Relaxed structures: PtSe2 on WSSe

In the stack, the two sheets are strained by up to about 3% to share a cell.

The stack (Pt3S4Se10W4), relaxed in r2SCAN+rVV10:
21
Lattice="6.4326 0 0 -3.2163 5.5708 0 0 0 23.3821" pbc="T T F"
S -0.001 1.857 6.992
S 3.217 1.857 6.993
S -1.608 4.643 6.991
S 1.608 4.642 6.992
W -0.001 0 8.529
W 3.218 0.001 8.529
W -1.608 2.786 8.53
W 1.608 2.783 8.53
Se -0.003 1.857 10.241
Se 3.218 1.858 10.244
Se -1.606 4.647 10.235
Se 1.609 4.637 10.238
Se 4.596 0.175 13.741
Se 1.386 2.028 13.739
Se -1.836 3.877 13.745
Pt 0.309 0.17 15.052
Pt 3.526 2.027 15.058
Pt 0.31 3.883 15.054
Se 2.453 0.169 16.37
Se -0.761 2.027 16.369
Se 2.454 3.886 16.37
